Relaxed point defects in Y2NNb3 (P4/nmm)

Each is one defect in a periodic cell, named by the atoms that it adds and removes. Nearby atoms may have rearranged, and its site needn't be the most stable one. Unless it was free, the lattice is the bulk crystal's, which may come from another functional.

One interstitial He atom (HeN16Nb48Y32, net moment 4.8 μB), relaxed in r2SCAN with the lattice free:
97
Lattice="0.0083 -6.8498 -0.0651 6.8414 6.8422 0.1302 -16.7268 -16.7365 38.9486" pbc="T T T"
Y 0.853 -2.592 1.101
Y 0.852 0.833 1.127
N 2.563 -0.88 1.181
Y 4.271 0.83 1.159
N 2.559 2.543 1.214
N 5.984 2.537 1.242
Y 4.27 4.255 1.198
N 5.98 5.968 1.275
Y -0.88 -4.338 3.454
Y -0.884 -0.886 3.487
Y 2.541 -0.899 3.531
Y 2.537 2.516 3.564
N 0.811 -2.616 3.659
N 0.829 0.809 3.732
N 4.245 0.805 3.765
N 4.263 4.23 3.758
Y 0.8 -2.638 5.968
Y 0.81 0.785 6.132
Y 4.233 4.208 6.066
Y 4.215 0.782 6.167
He 2.505 -2.654 7.494
Y -0.936 -4.361 8.842
Y -0.937 -0.969 8.868
Y 2.485 -0.884 9.052
Y 2.475 2.39 9.08
Nb -2.785 -9.53 10.95
Nb -2.542 -6.095 10.991
Nb 0.649 -6.108 11.025
Nb 0.892 -2.675 11.055
Nb -4.339 -7.78 12.394
Nb -4.343 -4.372 12.435
Nb -0.921 -4.356 12.444
Nb -0.924 -0.951 12.484
Nb -6.008 -9.469 13.982
Nb -2.575 -6.047 14.043
Nb -2.6 -2.626 14.074
Nb 0.807 0.796 14.14
Nb -4.244 -7.709 15.607
Nb -4.248 -4.292 15.644
Nb -0.823 -4.286 15.672
Nb -0.827 -0.871 15.708
Nb -5.894 -9.369 17.14
Nb -5.894 -5.943 17.176
Nb -2.475 -5.948 17.207
Nb -2.475 -2.522 17.239
Nb -7.544 -11.017 18.706
Nb -7.547 -7.592 18.741
Nb -4.123 -7.595 18.772
Nb -4.126 -4.174 18.806
Nb -5.765 -9.236 20.305
Nb -5.772 -5.81 20.341
Nb -2.344 -5.815 20.371
Nb -2.349 -2.389 20.406
Nb -7.41 -10.878 21.877
Nb -3.99 -7.458 21.94
Nb -7.416 -7.449 21.907
Nb -3.995 -4.027 21.972
Nb -9.058 -12.519 23.409
Nb -9.065 -9.096 23.441
Nb -5.637 -9.098 23.475
Nb -5.644 -5.674 23.504
Nb -10.716 -14.172 24.972
Nb -7.295 -10.751 25.038
Nb -10.718 -10.743 25.008
Nb -7.297 -7.323 25.072
Nb -8.968 -12.418 26.646
Nb -8.969 -8.993 26.675
Nb -5.547 -8.997 26.712
Nb -5.548 -5.572 26.737
Nb -10.637 -17.501 27.979
Nb -10.645 -14.111 28.011
Nb -7.222 -10.69 28.076
Nb -7.222 -7.229 28.108
Y -12.361 -15.812 30.109
Y -12.357 -12.386 30.141
Y -8.938 -12.389 30.175
Y -8.938 -8.964 30.206
Y -10.673 -14.127 32.802
Y -10.677 -10.702 32.834
Y -7.252 -10.705 32.867
Y -7.256 -7.28 32.899
N -14.116 -17.569 35.102
N -14.12 -14.145 35.134
N -10.695 -14.149 35.167
N -10.699 -10.724 35.199
Y -12.407 -15.861 35.32
Y -12.412 -12.436 35.352
Y -8.987 -12.44 35.384
Y -8.991 -9.015 35.418
N -15.85 -19.305 37.595
N -15.854 -15.88 37.63
Y -14.141 -17.596 37.681
N -12.43 -15.884 37.662
Y -14.145 -14.168 37.714
Y -10.72 -14.173 37.746
N -12.434 -12.459 37.693
Y -10.724 -10.749 37.779
